Relaxed structures: Im-3m Na(110) on Cmcm Zr3AlN(001)

8 cells of Na(110) on 5 of Zr3AlN(001), with [1-1-2] along [510]; the film is strained by +0.4% and −2.6% in the plane and +0.8% along its normal. The learned potential PET-MAD placed the film on the substrate, for up to three pairs of terminations. DFT then relaxed up to 6 Å on each side of the interface, with the rest of the substrate held and the rest of the film rigid, and the same atoms of each slab alone.

The interface (Al15N15Na32Zr45), relaxed in r2SCAN+rVV10:
107
Lattice="-8.4029 -5.7634 0 8.4029 -5.7634 0 0 0 38.4" pbc="T T F"
Al -3.362 -8.665 7.686
Al 0 -8.665 7.686
Al 3.361 -8.665 7.686
Al -1.681 -2.901 7.686
Al 1.68 -2.901 7.686
Zr -5.045 -6.263 7.898
Zr -1.684 -6.263 7.898
Zr 1.677 -6.263 7.898
Zr 5.038 -6.263 7.898
Zr -0.003 -0.499 7.898
Zr -1.683 -10.049 9.629
Zr 1.678 -10.049 9.629
Zr -3.363 -4.286 9.629
Zr -0.002 -4.286 9.629
Zr 3.359 -4.286 9.629
N -5.045 -5.781 10.033
N -1.683 -5.781 10.033
N 1.678 -5.781 10.033
N 5.039 -5.781 10.033
N -0.003 -0.018 10.033
Zr -3.363 -7.239 10.391
Zr -0.002 -7.239 10.391
Zr 3.359 -7.239 10.391
Zr -1.683 -1.475 10.391
Zr 1.678 -1.475 10.391
Zr 0 -10.998 12.24
Zr -5.042 -5.234 12.24
Zr -1.681 -5.234 12.24
Zr 1.68 -5.234 12.24
Zr 5.042 -5.234 12.24
Al -1.681 -8.679 12.259
Al 1.68 -8.679 12.259
Al -3.361 -2.915 12.259
Al 0 -2.915 12.259
Al 3.361 -2.915 12.259
Zr -3.361 -7.226 14.101
Zr 0 -7.226 14.101
Zr 3.361 -7.226 14.101
Zr -1.681 -1.463 14.101
Zr 1.681 -1.463 14.101
N -5.042 -5.763 14.483
N -1.681 -5.763 14.483
N 1.681 -5.763 14.483
N 5.042 -5.763 14.483
N 0 0 14.483
Zr -1.685 -10.06 14.867
Zr 1.681 -10.059 14.869
Zr -3.356 -4.297 14.867
Zr 0.002 -4.297 14.872
Zr 3.359 -4.297 14.871
Al -3.361 -8.633 16.745
Zr -5.032 -6.281 16.716
Zr -1.675 -6.308 16.705
Zr 1.681 -6.343 16.681
Zr 5.037 -6.308 16.705
Al -1.68 -2.869 16.745
Al 1.681 -2.847 16.72
Zr -0.009 -0.517 16.716
Al -0.009 -8.668 16.76
Al 3.37 -8.668 16.76
Zr 0.028 -4.38 18.505
Zr 3.335 -4.38 18.506
Zr -1.704 -10.136 18.587
Zr 1.681 -10.129 18.609
Zr -3.336 -4.373 18.586
N 1.681 -5.853 18.956
N -1.649 -5.831 19.021
N 5.012 -5.831 19.021
N -5.025 -5.833 19.051
N -0.015 -0.07 19.051
Zr -3.341 -7.249 19.318
Zr 0.018 -7.249 19.313
Zr 3.345 -7.249 19.314
Zr -1.699 -1.486 19.317
Zr 1.682 -1.475 19.27
Na -1.306 -4.995 21.462
Na 4.679 -5.001 21.461
Na -0.102 -11.167 21.643
Na -4.935 -5.394 21.637
Na 1.692 -3.37 21.853
Na -1.95 -8.245 22.23
Na 1.681 -8.15 22.206
Na -3.088 -2.483 22.229
Na 1.692 -5.591 24.679
Na -0.425 -2.66 24.719
Na 3.809 -2.665 24.731
Na -6.707 -5.593 24.761
Na -2.527 -5.554 24.767
Na 5.909 -5.555 24.768
Na -0.346 -8.502 25.117
Na 3.728 -8.497 25.118
Na -2.509 -8.458 27.774
Na 1.693 -8.458 27.774
Na -4.61 -5.576 27.774
Na -0.408 -5.576 27.774
Na 3.793 -5.576 27.774
Na 7.995 -5.576 27.774
Na -2.509 -2.695 27.774
Na 1.693 -2.695 27.774
Na -0.408 -8.454 30.753
Na 3.794 -8.454 30.753
Na -6.71 -5.572 30.753
Na -2.509 -5.572 30.753
Na 1.693 -5.572 30.753
Na 5.894 -5.572 30.753
Na -0.408 -2.691 30.753
Na 3.793 -2.691 30.753

The strained slab of Im-3m Na(110) alone (Na32), relaxed in r2SCAN+rVV10:
32
Lattice="-8.4029 -5.7634 0 8.4029 -5.7634 0 0 0 22.4" pbc="T T F"
Na -4.577 -5.56 6.734
Na -0.376 -5.474 6.747
Na 3.789 -5.452 6.75
Na 1.714 -8.415 6.83
Na 7.986 -5.535 6.786
Na -2.446 -8.387 6.852
Na -2.526 -2.633 6.86
Na 1.673 -2.614 6.852
Na 3.775 -8.469 9.739
Na -6.687 -5.578 9.717
Na -2.494 -5.571 9.704
Na 1.683 -5.568 9.666
Na 5.871 -5.566 9.721
Na -0.382 -8.46 9.765
Na -0.406 -2.666 9.768
Na 3.816 -2.672 9.752
Na -2.501 -8.457 12.687
Na 1.7 -8.457 12.687
Na -4.602 -5.575 12.687
Na -0.401 -5.575 12.687
Na 3.801 -5.575 12.687
Na 8.002 -5.575 12.687
Na -2.501 -2.694 12.687
Na 1.7 -2.694 12.687
Na -0.4 -8.453 15.666
Na 3.801 -8.453 15.666
Na -6.703 -5.571 15.666
Na -2.501 -5.571 15.666
Na 1.7 -5.571 15.666
Na 5.902 -5.571 15.666
Na -0.4 -2.69 15.666
Na 3.801 -2.69 15.666

The interface (Al15N15Na32Zr45), relaxed in r2SCAN+rVV10:
107
Lattice="-8.4029 -5.7634 0 8.4029 -5.7634 0 0 0 38.4" pbc="T T F"
Zr -3.362 -7.25 7.638
Zr 3.36 -7.25 7.638
Zr -0.001 -7.25 7.638
Zr -1.681 -1.487 7.638
Zr 1.68 -1.487 7.638
N -5.047 -5.873 7.87
N -1.686 -5.873 7.87
N 1.675 -5.873 7.87
N 5.036 -5.873 7.87
N -0.006 -0.11 7.87
Zr -1.684 -10.139 8.322
Zr 1.678 -10.139 8.322
Zr -3.364 -4.376 8.322
Zr -0.003 -4.376 8.322
Zr 3.358 -4.376 8.322
Al -3.359 -8.652 10.141
Al 0.002 -8.652 10.141
Al 3.363 -8.652 10.141
Al -1.679 -2.889 10.141
Al 1.682 -2.889 10.141
Zr -5.041 -6.316 10.197
Zr -1.68 -6.316 10.197
Zr 1.681 -6.316 10.197
Zr 5.043 -6.316 10.197
Zr 0.001 -0.553 10.197
Zr -1.682 -10.065 12.027
Zr 1.68 -10.065 12.027
Zr -3.362 -4.301 12.027
Zr -0.001 -4.301 12.027
Zr 3.36 -4.301 12.027
N -5.042 -5.763 12.414
N -1.681 -5.763 12.414
N 1.681 -5.763 12.414
N 5.042 -5.763 12.414
N 0 0 12.414
Zr -3.361 -7.226 12.795
Zr 0 -7.226 12.795
Zr 3.361 -7.226 12.795
Zr -1.681 -1.463 12.795
Zr 1.681 -1.463 12.795
Zr -0.002 -11.006 14.654
Al -1.687 -8.687 14.652
Al 1.677 -8.682 14.653
Zr 1.682 -5.256 14.653
Zr 5.041 -5.255 14.652
Zr -5.041 -5.235 14.653
Zr -1.677 -5.243 14.654
Al -3.357 -2.919 14.652
Al 0.008 -2.924 14.652
Al 3.361 -2.925 14.653
Zr -3.363 -7.212 16.515
Zr -0.005 -7.228 16.526
Zr 3.363 -7.236 16.532
Zr -1.673 -1.464 16.525
Zr 1.685 -1.448 16.515
N -0.001 -11.523 16.87
N -1.677 -5.761 16.87
N 1.683 -5.776 16.873
N 5.041 -5.776 16.872
N -5.04 -5.748 16.865
Zr -1.7 -10.047 17.267
Zr 1.67 -10.028 17.277
Zr -3.345 -4.266 17.276
Zr 0.022 -4.285 17.269
Zr 3.362 -4.296 17.255
Zr -1.67 -6.261 19.035
Zr 1.666 -6.314 19.037
Zr 5.062 -6.309 19.036
Zr -5.037 -6.212 19.023
Zr -0.009 -0.495 19.034
Al -0.057 -8.674 19.218
Al 3.369 -8.676 19.231
Al -3.4 -8.604 19.159
Al -1.622 -2.907 19.218
Al 1.723 -2.837 19.159
Na 1.557 -10.101 21.612
Na -3.206 -4.341 21.619
Na 0.629 -4.303 21.621
Na 6.15 -4.298 21.605
Na -5.02 -7.806 21.937
Na -0.679 -7.292 22.11
Na 3.386 -6.978 22.076
Na -0.945 -1.536 22.109
Na -5.016 -4.485 24.838
Na 3.398 -4.489 24.777
Na -0.746 -10.241 24.867
Na -2.912 -7.381 24.936
Na -0.871 -4.477 24.874
Na 1.295 -1.623 24.939
Na 1.306 -7.353 25.023
Na 5.48 -7.359 25.022
Na 1.293 -10.248 27.848
Na -5.009 -7.366 27.848
Na -0.808 -7.366 27.848
Na 3.393 -7.366 27.848
Na -2.909 -4.485 27.848
Na 1.293 -4.485 27.848
Na 5.494 -4.485 27.848
Na -0.808 -1.603 27.848
Na -0.808 -10.244 30.826
Na -2.909 -7.362 30.826
Na 1.293 -7.362 30.826
Na 5.494 -7.362 30.826
Na -5.009 -4.481 30.826
Na -0.808 -4.481 30.826
Na 3.394 -4.481 30.826
Na 1.293 -1.599 30.826
